Relaxed point defects in Cu3Ga3Te4Se2 (C2)

Each is one defect in a periodic cell, named by the atoms that it adds and removes. Nearby atoms may have rearranged, and its site needn't be the most stable one. Unless it was free, the lattice is the bulk crystal's, which may come from another functional.

One interstitial H atom (Cu24Ga24HSe16Te32, charge +1), relaxed in r2SCAN+rVV10:
97
Lattice="0 -11.7493 0 1.902 -5.8747 -11.565 17.691 2.9373 0.0205" pbc="T T T"
Cu 12.246 -11.679 -11.213
Cu 12.257 -5.806 -11.212
Te 4.703 -13.245 -11.038
Te 4.703 -7.369 -11.036
Ga 15.021 -14.762 -10.781
Ga 15.015 -8.906 -10.784
Te 7.638 -16.118 -10.601
Te 7.634 -10.244 -10.602
Ga 17.965 -11.924 -10.469
Ga 18.045 -5.891 -10.343
Te 10.525 -13.239 -10.19
Te 10.527 -7.36 -10.193
Cu 2.96 -11.731 -9.972
Cu 2.936 -5.928 -9.908
Se 13.417 -10.336 -9.606
Se 13.429 -4.463 -9.604
Cu 5.987 -14.643 -9.34
Cu 5.978 -8.775 -9.339
Te 16.287 -7.355 -9.083
Te 16.291 -13.279 -9.028
Se 1.59 -13.437 -8.833
Ga 8.769 -11.848 -8.846
Ga 8.773 -5.972 -8.845
Se 19.115 -4.445 -8.657
Ga 11.757 -8.911 -8.484
Ga 11.768 -3.04 -8.487
Te 4.233 -10.313 -8.299
Te 4.266 -4.46 -8.31
H 18.083 -9.813 -8.098
Cu 14.565 -11.718 -8.016
Cu 14.568 -5.831 -7.979
Se 7.109 -13.265 -7.719
Se 7.116 -7.398 -7.723
Cu 17.615 -2.991 -7.419
Te 10.014 -10.305 -7.135
Cu 17.259 -8.474 -7.086
Te 10.015 -4.425 -7.137
Ga 2.525 -8.827 -7.008
Ga 2.581 -14.843 -6.89
Te 12.913 -13.186 -6.737
Te 12.904 -7.309 -6.733
Ga 5.506 -11.808 -6.566
Ga 5.528 -5.946 -6.547
Te 15.819 -10.338 -6.274
Te 15.85 -4.426 -6.287
Cu 8.295 -8.74 -6.118
Cu 8.302 -2.853 -6.118
Se 0.994 -10.237 -5.674
Se 18.619 -1.541 -5.75
Cu 11.313 -11.675 -5.431
Cu 11.297 -5.805 -5.428
Te 3.739 -13.22 -5.24
Te 3.754 -7.356 -5.249
Ga 14.064 -8.864 -4.975
Ga 14.083 -3.004 -4.992
Te 6.683 -10.245 -4.821
Te 6.691 -4.36 -4.819
Ga 17.059 -5.872 -4.491
Ga 17.084 -0.061 -4.516
Te 9.569 -7.361 -4.405
Te 9.586 -1.483 -4.407
Cu 1.979 -11.804 -4.078
Cu 1.981 -5.92 -4.122
Se 12.476 -10.331 -3.82
Se 12.477 -4.458 -3.832
Cu 5.038 -8.764 -3.561
Cu 5.031 -2.889 -3.56
Te 15.346 -7.385 -3.239
Te 15.336 -1.508 -3.244
Ga 7.821 -11.848 -3.065
Ga 7.816 -5.968 -3.058
Se 0.479 -7.365 -2.864
Se 0.478 -1.53 -2.889
Ga 10.811 -8.911 -2.702
Ga 10.82 -3.041 -2.706
Te 3.313 -10.31 -2.516
Te 3.302 -4.443 -2.528
Cu 13.607 -5.838 -2.215
Cu 13.616 0.046 -2.202
Se 6.158 -7.389 -1.936
Se 6.16 -1.513 -1.939
Cu 16.674 -8.865 -1.652
Cu 16.672 -2.956 -1.633
Te 9.065 -10.304 -1.354
Te 9.064 -4.423 -1.355
Ga 1.577 -8.859 -1.23
Ga 1.584 -2.987 -1.222
Te 11.96 -1.438 -0.951
Te 11.951 -7.307 -0.95
Ga 4.556 -5.93 -0.781
Ga 4.557 -0.062 -0.772
Te 14.895 -4.417 -0.542
Te 14.896 1.459 -0.519
Cu 7.344 -8.737 -0.34
Cu 7.34 -2.86 -0.338
Se 0.032 -10.365 -0.033
Se 17.684 -1.484 0.005

One interstitial H atom (Cu24Ga24HSe16Te32, charge -1), loosely relaxed in r2SCAN+rVV10:
97
Lattice="0 -11.7493 0 1.902 -5.8747 -11.565 17.691 2.9373 0.0205" pbc="T T T"
Cu 12.253 -11.69 -11.224
Cu 12.258 -5.783 -11.202
Te 4.714 -13.26 -11.06
Te 4.676 -7.346 -11.035
Ga 15.137 -14.789 -10.79
Ga 15.018 -8.861 -10.775
Te 7.64 -16.116 -10.617
Te 7.65 -10.233 -10.638
Ga 18.029 -11.759 -10.309
Te 10.512 -13.231 -10.2
Te 10.525 -7.346 -10.187
Ga 18.249 -6.083 -9.957
Cu 2.964 -5.772 -9.967
Cu 2.974 -11.798 -9.929
Se 13.395 -10.315 -9.622
Se 13.438 -4.421 -9.616
Cu 6.023 -8.731 -9.367
Cu 6.018 -14.614 -9.344
Te 16.263 -13.198 -9.03
Te 16.179 -7.402 -8.982
Ga 8.768 -11.821 -8.852
Ga 8.762 -5.955 -8.841
Se 19.113 -10.278 -8.651
H 1.429 -9.867 -8.67
Se 1.426 -7.086 -8.681
Ga 11.774 -8.883 -8.474
Ga 11.781 -3.017 -8.495
Te 4.353 -10.339 -8.35
Te 4.278 -4.38 -8.299
Cu 14.521 -11.678 -7.992
Cu 14.518 -5.789 -7.963
Se 7.135 -13.248 -7.713
Se 7.103 -7.358 -7.718
Ga 2.293 -9.014 -7.372
Cu 17.553 -8.865 -7.394
Cu 17.582 -2.844 -7.367
Te 10.018 -10.282 -7.135
Te 10.029 -4.413 -7.142
Ga 2.513 -14.695 -7.014
Te 12.897 -13.176 -6.717
Te 12.898 -7.301 -6.69
Ga 5.518 -11.794 -6.552
Ga 5.407 -5.977 -6.542
Te 15.819 -10.331 -6.27
Te 15.87 -4.411 -6.298
Cu 8.286 -8.716 -6.124
Cu 8.288 -2.874 -6.116
Se 0.969 -4.39 -5.751
Se 18.604 -7.417 -5.746
Cu 11.299 -11.659 -5.404
Te 3.642 -7.487 -5.408
Cu 11.294 -5.78 -5.403
Te 3.747 -13.211 -5.254
Ga 14.103 -8.872 -4.958
Ga 14.119 -2.989 -4.985
Te 6.683 -10.221 -4.808
Te 6.655 -4.385 -4.843
Ga 17.077 -5.943 -4.545
Ga 17.078 -0.034 -4.513
Te 9.574 -7.354 -4.399
Te 9.561 -1.481 -4.405
Cu 2.02 -5.963 -4.186
Cu 1.96 -11.792 -4.113
Se 12.49 -10.324 -3.795
Se 12.496 -4.437 -3.82
Cu 4.972 -8.721 -3.626
Cu 5.026 -2.889 -3.571
Te 15.352 -7.389 -3.205
Te 15.342 -1.495 -3.223
Ga 7.812 -11.825 -3.06
Ga 7.805 -5.957 -3.075
Se 18.167 -4.44 -2.901
Se 18.159 1.435 -2.852
Ga 10.834 -8.894 -2.69
Ga 10.834 -3.017 -2.705
Te 3.291 -4.452 -2.559
Te 3.295 -10.307 -2.537
Cu 13.628 -5.819 -2.189
Cu 13.664 0.093 -2.145
Se 6.134 -7.379 -1.98
Se 6.151 -1.5 -1.948
Cu 16.62 -8.901 -1.575
Cu 16.687 -2.971 -1.642
Te 9.066 -10.283 -1.353
Te 9.076 -4.418 -1.37
Ga 1.56 -8.838 -1.255
Ga 1.567 -2.994 -1.23
Te 11.958 -1.41 -0.956
Te 11.988 -7.323 -0.927
Ga 4.533 -5.929 -0.8
Ga 4.525 -0.055 -0.783
Te 14.901 -4.395 -0.503
Cu 7.321 -8.713 -0.371
Cu 7.36 -2.841 -0.36
Te 14.998 1.318 -0.359
Se 17.668 -7.323 -0.018
Se 0.044 -4.462 -0.023

Ni in place of one Cu atom (Cu23Ga24NiSe16Te32, charge +1, atomic moments summing to 1.7 μB), relaxed in r2SCAN+rVV10:
96
Lattice="0 -11.7493 0 1.902 -5.8747 -11.565 17.691 2.9373 0.0205" pbc="T T T"
Se 1.937 -16.147 -11.563
Cu 12.252 -11.657 -11.21
Cu 12.262 -5.789 -11.212
Te 4.69 -13.215 -11.04
Te 4.657 -7.323 -11.005
Ga 15.045 -14.737 -10.766
Ga 15.065 -8.868 -10.764
Te 7.646 -16.101 -10.6
Te 7.616 -10.216 -10.61
Ga 18.005 -11.779 -10.304
Ga 18.016 -5.931 -10.344
Te 10.519 -13.215 -10.193
Te 10.538 -7.349 -10.182
Cu 2.919 -11.779 -9.911
Ni 2.808 -5.909 -9.93
Se 13.441 -10.314 -9.608
Se 13.431 -4.438 -9.605
Cu 5.963 -14.642 -9.353
Cu 5.96 -8.743 -9.343
Te 16.298 -13.255 -9.008
Te 16.303 -7.364 -9.007
Ga 8.758 -11.826 -8.847
Ga 8.778 -5.957 -8.843
Se 19.111 -10.312 -8.659
Se 1.451 -7.418 -8.655
Ga 11.785 -8.898 -8.471
Ga 11.772 -3.016 -8.484
Te 4.242 -10.31 -8.308
Te 4.216 -4.461 -8.35
Cu 14.57 -11.692 -7.982
Cu 14.567 -5.814 -7.982
Se 7.09 -13.256 -7.729
Se 7.112 -7.377 -7.726
Cu 17.623 -8.839 -7.413
Cu 17.659 -2.971 -7.422
Te 10.011 -10.284 -7.135
Te 10.018 -4.407 -7.136
Ga 2.487 -14.722 -7.014
Ga 2.538 -8.882 -6.951
Te 12.911 -13.169 -6.724
Te 12.927 -7.298 -6.707
Ga 5.491 -11.8 -6.559
Ga 5.488 -5.947 -6.566
Te 15.859 -10.291 -6.291
Te 15.878 -4.42 -6.304
Cu 8.29 -8.718 -6.117
Cu 8.29 -2.837 -6.126
Se 0.949 -10.323 -5.774
Se 0.953 -4.434 -5.778
Cu 11.3 -11.663 -5.424
Cu 11.308 -5.787 -5.426
Te 3.744 -13.25 -5.273
Te 3.737 -7.342 -5.229
Ga 14.113 -8.871 -4.966
Ga 14.114 -2.985 -4.996
Te 6.679 -10.234 -4.823
Te 6.661 -4.344 -4.842
Ga 17.082 -5.917 -4.544
Ga 17.075 -0.04 -4.542
Te 9.576 -7.345 -4.406
Te 9.566 -1.471 -4.399
Cu 1.975 -11.801 -4.136
Cu 1.973 -5.884 -4.115
Se 12.482 -10.315 -3.821
Se 12.496 -4.438 -3.833
Cu 5.033 -8.756 -3.558
Cu 5.026 -2.875 -3.553
Te 15.37 -7.365 -3.216
Te 15.354 -1.495 -3.24
Ga 7.805 -11.828 -3.051
Ga 7.809 -5.953 -3.078
Se 18.164 -4.436 -2.883
Se 18.164 1.43 -2.871
Ga 10.823 -8.893 -2.697
Ga 10.833 -3.02 -2.702
Te 3.299 -10.315 -2.548
Te 3.287 -4.405 -2.503
Cu 13.62 -5.817 -2.21
Cu 13.623 0.057 -2.206
Se 6.152 -7.367 -1.942
Se 6.137 -1.501 -1.919
Cu 16.701 -8.831 -1.601
Cu 16.672 -2.968 -1.641
Te 9.066 -10.285 -1.352
Te 9.06 -4.409 -1.365
Ga 1.602 -8.817 -1.259
Ga 1.534 -2.977 -1.213
Te 11.962 -7.291 -0.942
Te 11.974 -1.425 -0.939
Ga 4.54 -5.919 -0.783
Ga 4.54 -0.02 -0.77
Te 14.917 -4.423 -0.518
Te 14.906 1.465 -0.511
Cu 7.34 -8.714 -0.345
Cu 7.345 -2.843 -0.334
Se 17.684 -1.508 0.021

Ni in place of one Cu atom (Cu23Ga24NiSe16Te32, atomic moments summing to 0.9 μB), relaxed in r2SCAN+rVV10:
96
Lattice="0 -11.7493 0 1.902 -5.8747 -11.565 17.691 2.9373 0.0205" pbc="T T T"
Se 1.954 -16.185 -11.553
Cu 12.252 -11.661 -11.211
Cu 12.262 -5.789 -11.209
Te 4.691 -13.222 -11.031
Te 4.611 -7.327 -11.038
Ga 15.065 -14.738 -10.765
Ga 15.072 -8.871 -10.762
Te 7.62 -16.106 -10.601
Te 7.609 -10.214 -10.606
Ga 18.045 -11.792 -10.323
Ga 18.044 -5.918 -10.324
Te 10.517 -13.219 -10.189
Te 10.532 -7.349 -10.182
Cu 2.921 -11.778 -9.909
Ni 2.848 -5.902 -9.905
Se 13.44 -10.315 -9.61
Se 13.437 -4.435 -9.609
Cu 5.941 -8.726 -9.363
Cu 5.949 -14.648 -9.33
Te 16.313 -13.244 -9.018
Te 16.305 -7.36 -9.014
Ga 8.755 -11.821 -8.85
Ga 8.763 -5.956 -8.847
Se 1.425 -13.253 -8.674
Se 1.469 -7.392 -8.666
Ga 11.786 -8.896 -8.476
Ga 11.776 -3.016 -8.485
Te 4.243 -10.306 -8.306
Te 4.179 -4.442 -8.324
Cu 14.574 -11.697 -7.987
Cu 14.569 -5.813 -7.981
Se 7.094 -13.25 -7.727
Se 7.097 -7.371 -7.73
Cu 17.622 -8.84 -7.416
Cu 17.661 -2.97 -7.428
Te 10.013 -10.28 -7.14
Te 10.015 -4.407 -7.141
Ga 2.508 -14.709 -6.991
Ga 2.523 -8.87 -6.972
Te 12.912 -13.169 -6.724
Te 12.924 -7.299 -6.711
Ga 5.485 -11.798 -6.558
Ga 5.475 -5.915 -6.577
Te 15.857 -10.294 -6.292
Te 15.877 -4.413 -6.304
Cu 8.285 -8.712 -6.124
Cu 8.289 -2.839 -6.124
Se 18.635 -7.382 -5.755
Se 0.954 -4.432 -5.78
Cu 11.3 -11.66 -5.425
Cu 11.306 -5.786 -5.427
Te 3.741 -13.223 -5.243
Te 3.742 -7.346 -5.245
Ga 14.115 -8.868 -4.971
Ga 14.117 -2.99 -4.996
Te 6.681 -10.231 -4.822
Te 6.669 -4.349 -4.834
Ga 17.079 -5.916 -4.545
Ga 17.083 -0.042 -4.544
Te 9.574 -7.346 -4.406
Te 9.569 -1.472 -4.401
Cu 1.964 -11.785 -4.123
Cu 1.967 -5.902 -4.129
Se 12.484 -10.314 -3.822
Se 12.494 -4.438 -3.833
Cu 5.028 -8.755 -3.558
Cu 5.028 -2.88 -3.552
Te 15.364 -7.369 -3.222
Te 15.351 -1.494 -3.243
Ga 7.807 -11.831 -3.052
Ga 7.81 -5.951 -3.071
Se 18.16 -4.442 -2.88
Se 18.163 1.422 -2.872
Ga 10.827 -8.892 -2.698
Ga 10.835 -3.018 -2.702
Te 3.297 -10.31 -2.532
Te 3.295 -4.435 -2.529
Cu 13.622 -5.818 -2.208
Cu 13.625 0.059 -2.2
Se 6.155 -7.37 -1.939
Se 6.144 -1.5 -1.926
Cu 16.702 -8.83 -1.611
Cu 16.671 -2.966 -1.641
Te 9.067 -10.283 -1.352
Te 9.065 -4.406 -1.363
Ga 1.583 -8.832 -1.239
Ga 1.557 -2.993 -1.227
Te 11.965 -7.295 -0.939
Te 11.975 -1.427 -0.936
Ga 4.535 -5.922 -0.78
Ga 4.513 -0.056 -0.763
Te 14.918 -4.426 -0.514
Te 14.918 1.46 -0.509
Cu 7.332 -8.722 -0.336
Cu 7.341 -2.845 -0.333
Se 17.688 -1.509 0.017

Ni in place of one Cu atom (Cu23Ga24NiSe16Te32, charge +2, atomic moments summing to 0.9 μB), relaxed in r2SCAN+rVV10:
96
Lattice="0 -11.7493 0 1.902 -5.8747 -11.565 17.691 2.9373 0.0205" pbc="T T T"
Se 1.918 -10.334 -11.561
Se 19.58 -13.256 -11.543
Cu 12.257 -11.663 -11.214
Cu 12.257 -5.792 -11.216
Te 4.714 -13.274 -11.022
Te 4.676 -7.363 -11.037
Ga 15.074 -14.745 -10.761
Ga 15.067 -8.86 -10.767
Te 7.571 -16.092 -10.614
Te 7.638 -10.218 -10.595
Ga 18.03 -11.791 -10.325
Ga 18.043 -5.928 -10.324
Te 10.539 -13.236 -10.195
Te 10.518 -7.341 -10.199
Cu 2.936 -11.802 -9.912
Cu 2.91 -5.915 -9.916
Se 13.426 -10.306 -9.614
Se 13.438 -4.447 -9.611
Ni 5.995 -14.608 -9.291
Cu 5.965 -8.757 -9.347
Te 16.299 -13.242 -9.008
Te 16.302 -7.368 -9.01
Ga 8.807 -11.813 -8.857
Ga 8.772 -5.947 -8.835
Se 19.11 -10.314 -8.658
Se 1.428 -7.385 -8.675
Ga 11.783 -8.884 -8.475
Ga 11.8 -3.019 -8.475
Te 4.244 -10.308 -8.31
Te 4.255 -4.434 -8.341
Cu 14.566 -11.686 -7.995
Cu 14.574 -5.814 -7.985
Se 7.1 -13.22 -7.723
Se 7.111 -7.384 -7.732
Cu 17.624 -8.84 -7.41
Cu 17.629 -2.972 -7.417
Te 10.018 -10.278 -7.123
Te 10.019 -4.4 -7.133
Ga 2.52 -14.708 -7.009
Ga 2.514 -8.851 -7.002
Te 12.918 -13.161 -6.715
Te 12.919 -7.288 -6.717
Ga 5.519 -5.927 -6.565
Ga 5.47 -11.78 -6.531
Te 15.853 -10.294 -6.296
Te 15.865 -4.421 -6.292
Cu 8.289 -8.719 -6.121
Cu 8.28 -2.84 -6.136
Se 0.952 -10.31 -5.782
Se 0.967 -4.441 -5.796
Cu 11.302 -11.663 -5.418
Cu 11.3 -5.793 -5.428
Te 3.736 -7.331 -5.269
Te 3.731 -13.234 -5.233
Ga 14.113 -8.862 -4.974
Ga 14.12 -2.988 -4.983
Te 6.679 -10.216 -4.817
Te 6.673 -4.343 -4.819
Ga 17.096 -0.04 -4.554
Ga 17.089 -5.917 -4.536
Te 9.574 -7.354 -4.405
Te 9.566 -1.473 -4.413
Cu 1.957 -11.783 -4.133
Cu 1.96 -5.907 -4.134
Se 12.472 -10.311 -3.818
Se 12.481 -4.44 -3.835
Cu 5.011 -8.739 -3.573
Cu 5.01 -2.892 -3.546
Te 15.352 -7.366 -3.227
Te 15.361 -1.49 -3.237
Ga 7.816 -11.826 -3.065
Ga 7.826 -5.947 -3.069
Se 0.477 -7.375 -2.886
Se 0.479 -1.516 -2.894
Ga 10.828 -8.884 -2.68
Ga 10.837 -3.017 -2.702
Te 3.288 -10.3 -2.552
Te 3.292 -4.46 -2.515
Cu 13.617 -5.814 -2.213
Cu 13.629 0.064 -2.215
Se 6.159 -7.378 -1.95
Se 6.151 -1.5 -1.941
Cu 16.681 -8.848 -1.641
Cu 16.671 -2.967 -1.635
Te 9.065 -4.405 -1.354
Te 9.042 -10.287 -1.338
Ga 1.549 -8.875 -1.232
Ga 1.565 -2.988 -1.228
Te 11.974 -7.292 -0.93
Te 11.971 -1.41 -0.947
Ga 4.575 -5.92 -0.767
Ga 4.509 -0.067 -0.811
Te 14.904 -4.421 -0.517
Te 14.921 1.448 -0.514
Cu 7.313 -8.723 -0.327
Cu 7.34 -2.842 -0.346

Ni in place of one Cu atom (Cu53Ga54NiSe36Te72, charge -1), relaxed in r2SCAN+rVV10:
216
Lattice="2.853 0 -17.3476 0 17.624 0 18.642 8.812 -5.762" pbc="T T T"
Ga 19.954 11.712 -21.885
Ga 19.943 17.584 -21.891
Ga 19.941 23.466 -21.884
Se 15.344 7.316 -21.173
Se 15.341 13.188 -21.175
Se 15.34 19.061 -21.173
Te 18.211 10.259 -20.589
Te 18.213 16.128 -20.587
Te 18.205 22.007 -20.591
Ga 13.678 8.728 -20.044
Ga 13.681 14.605 -20.047
Ga 13.671 20.472 -20.042
Cu 16.481 11.81 -19.555
Cu 16.482 17.681 -19.556
Cu 16.473 23.553 -19.551
Cu 19.528 8.785 -18.98
Cu 19.538 14.65 -18.985
Cu 19.531 20.536 -18.986
Te 11.916 7.34 -18.702
Te 11.923 13.215 -18.701
Te 11.907 19.089 -18.695
Te 14.821 10.333 -18.291
Te 14.821 16.208 -18.293
Te 14.813 22.08 -18.289
Ga 7.357 5.803 -18.109
Ga 7.393 11.699 -18.117
Ga 7.427 17.608 -18.084
Te 17.764 13.206 -17.858
Te 17.761 19.084 -17.859
Te 17.756 24.958 -17.859
Cu 10.182 8.896 -17.68
Cu 10.195 14.781 -17.686
Cu 10.177 20.653 -17.679
Se 2.864 1.449 -17.344
Se 20.541 10.248 -17.325
Cu 13.2 5.963 -16.983
Cu 13.207 11.835 -16.987
Cu 13.205 17.711 -16.99
Te 5.637 10.268 -16.815
Te 5.64 16.162 -16.813
Te 5.676 4.365 -16.733
Ga 16.006 14.633 -16.557
Ga 15.998 20.507 -16.552
Ga 16.005 8.765 -16.547
Te 8.576 7.379 -16.387
Te 8.579 13.274 -16.382
Te 8.528 19.231 -16.346
Ga 18.99 11.704 -16.108
Ga 18.986 17.582 -16.11
Ga 18.983 23.461 -16.109
Te 11.469 4.408 -15.967
Te 11.477 10.271 -15.969
Te 11.477 16.15 -15.969
Cu 3.881 5.844 -15.705
Cu 3.872 11.724 -15.694
Cu 3.882 17.618 -15.674
Se 14.388 7.314 -15.388
Se 14.393 13.184 -15.392
Se 14.383 19.061 -15.388
Ni 6.921 2.995 -15.128
Cu 6.921 8.859 -15.12
Cu 6.918 14.753 -15.119
Te 17.255 10.256 -14.799
Te 17.254 16.128 -14.808
Te 17.255 22.003 -14.807
Ga 9.687 17.57 -14.673
Ga 9.673 5.762 -14.608
Ga 9.719 11.669 -14.629
Se 2.392 4.362 -14.456
Se 2.383 10.239 -14.455
Se 2.385 16.123 -14.453
Se 20.064 24.928 -14.433
Ga 12.724 8.725 -14.255
Ga 12.731 14.606 -14.271
Ga 12.714 20.481 -14.267
Te 5.257 1.489 -14.147
Te 5.193 7.307 -14.083
Te 5.189 13.196 -14.086
Cu 15.528 11.809 -13.769
Cu 15.527 17.682 -13.771
Cu 15.526 23.554 -13.77
Se 8.015 4.289 -13.564
Se 8.06 10.246 -13.507
Se 8.057 16.138 -13.507
Cu 18.577 8.789 -13.19
Cu 18.577 14.656 -13.2
Cu 18.582 20.537 -13.196
Te 10.965 7.333 -12.924
Te 10.972 13.216 -12.922
Te 10.962 19.081 -12.931
Ga 3.498 2.858 -12.807
Ga 3.476 8.764 -12.785
Ga 3.464 14.656 -12.778
Te 13.869 10.336 -12.505
Te 13.868 16.204 -12.507
Te 13.862 22.081 -12.51
Ga 6.478 5.783 -12.368
Ga 6.417 17.593 -12.374
Ga 6.445 11.697 -12.347
Te 16.808 13.207 -12.075
Te 16.807 19.087 -12.078
Te 16.805 24.958 -12.074
Cu 9.242 8.898 -11.905
Cu 9.241 14.787 -11.914
Cu 9.23 20.657 -11.926
Se 1.902 7.314 -11.568
Se 1.901 13.191 -11.567
Se 19.591 16.132 -11.553
Cu 12.252 5.967 -11.205
Cu 12.255 11.841 -11.205
Cu 12.247 17.714 -11.213
Te 4.69 4.393 -11.055
Te 4.691 10.272 -11.034
Te 4.684 16.15 -11.031
Ga 15.057 8.768 -10.764
Ga 15.056 14.636 -10.768
Ga 15.048 20.515 -10.77
Te 7.627 7.392 -10.609
Te 7.631 13.273 -10.609
Te 7.626 19.141 -10.613
Ga 18.043 11.719 -10.32
Ga 18.031 17.587 -10.329
Ga 18.033 23.466 -10.321
Te 10.516 4.401 -10.2
Te 10.526 10.276 -10.191
Te 10.525 16.15 -10.186
Cu 2.928 5.841 -9.923
Cu 2.923 11.724 -9.915
Cu 2.913 17.595 -9.912
Se 13.438 7.314 -9.608
Se 13.439 13.187 -9.607
Se 13.432 19.062 -9.612
Cu 5.968 2.996 -9.351
Cu 5.972 8.865 -9.341
Cu 5.97 14.743 -9.341
Te 16.314 10.257 -9.02
Te 16.304 16.132 -9.023
Te 16.304 22.004 -9.023
Ga 8.763 5.799 -8.854
Ga 8.767 11.67 -8.853
Ga 8.757 17.55 -8.856
Se 1.43 4.367 -8.677
Se 1.43 10.241 -8.676
Se 19.115 19.055 -8.655
Ga 11.778 8.731 -8.483
Ga 11.78 14.606 -8.481
Ga 11.771 20.485 -8.491
Te 4.24 1.444 -8.309
Te 4.24 7.312 -8.309
Te 4.241 13.191 -8.301
Cu 14.583 11.81 -7.991
Cu 14.577 17.686 -7.995
Cu 14.577 23.558 -7.99
Se 7.108 4.373 -7.727
Se 7.11 10.248 -7.726
Se 7.105 16.126 -7.722
Cu 17.634 8.792 -7.404
Cu 17.625 14.659 -7.417
Cu 17.627 20.538 -7.413
Te 10.021 7.337 -7.14
Te 10.016 13.215 -7.14
Te 10.02 19.087 -7.143
Ga 2.518 2.903 -7.003
Ga 2.518 8.772 -7.005
Ga 2.516 14.655 -6.999
Te 12.919 10.335 -6.73
Te 12.924 16.205 -6.727
Te 12.916 22.081 -6.729
Ga 5.493 5.819 -6.559
Ga 5.499 11.697 -6.557
Ga 5.493 17.581 -6.556
Te 15.862 13.204 -6.291
Te 15.857 19.082 -6.295
Te 15.86 24.958 -6.293
Cu 8.291 8.9 -6.125
Cu 8.292 14.783 -6.121
Cu 8.294 20.654 -6.125
Se 0.957 1.445 -5.78
Se 0.953 13.196 -5.78
Cu 11.31 5.966 -5.423
Cu 11.306 11.839 -5.426
Cu 11.308 17.712 -5.428
Te 3.736 10.274 -5.253
Te 3.736 4.397 -5.247
Te 3.736 16.155 -5.246
Ga 14.109 8.768 -4.988
Ga 14.112 14.634 -4.987
Ga 14.102 20.51 -4.99
Te 6.678 7.395 -4.822
Te 6.683 13.27 -4.818
Te 6.682 19.148 -4.818
Te 9.576 10.272 -4.407
Te 9.579 16.154 -4.405
Te 9.578 22.026 -4.405
Cu 1.966 5.858 -4.133
Cu 1.968 11.725 -4.125
Cu 1.973 17.611 -4.113
Cu 5.022 8.873 -3.557
Cu 5.02 14.744 -3.555
Cu 5.013 2.987 -3.547
Ga 7.81 5.788 -3.06
Ga 7.821 11.668 -3.059
Ga 7.815 17.54 -3.059
Se 0.48 4.376 -2.895
Se 0.477 16.119 -2.889
Te 3.285 1.446 -2.493
Te 3.287 7.323 -2.527
Te 3.287 13.194 -2.516
Se 6.151 4.379 -1.94
Se 6.158 10.252 -1.937
Se 6.158 16.125 -1.939
Ga 1.587 2.943 -1.182
Ga 1.563 8.772 -1.225
Ga 1.567 14.663 -1.207
Se 0.003 7.315 -0.005
Se 0.001 13.194 0
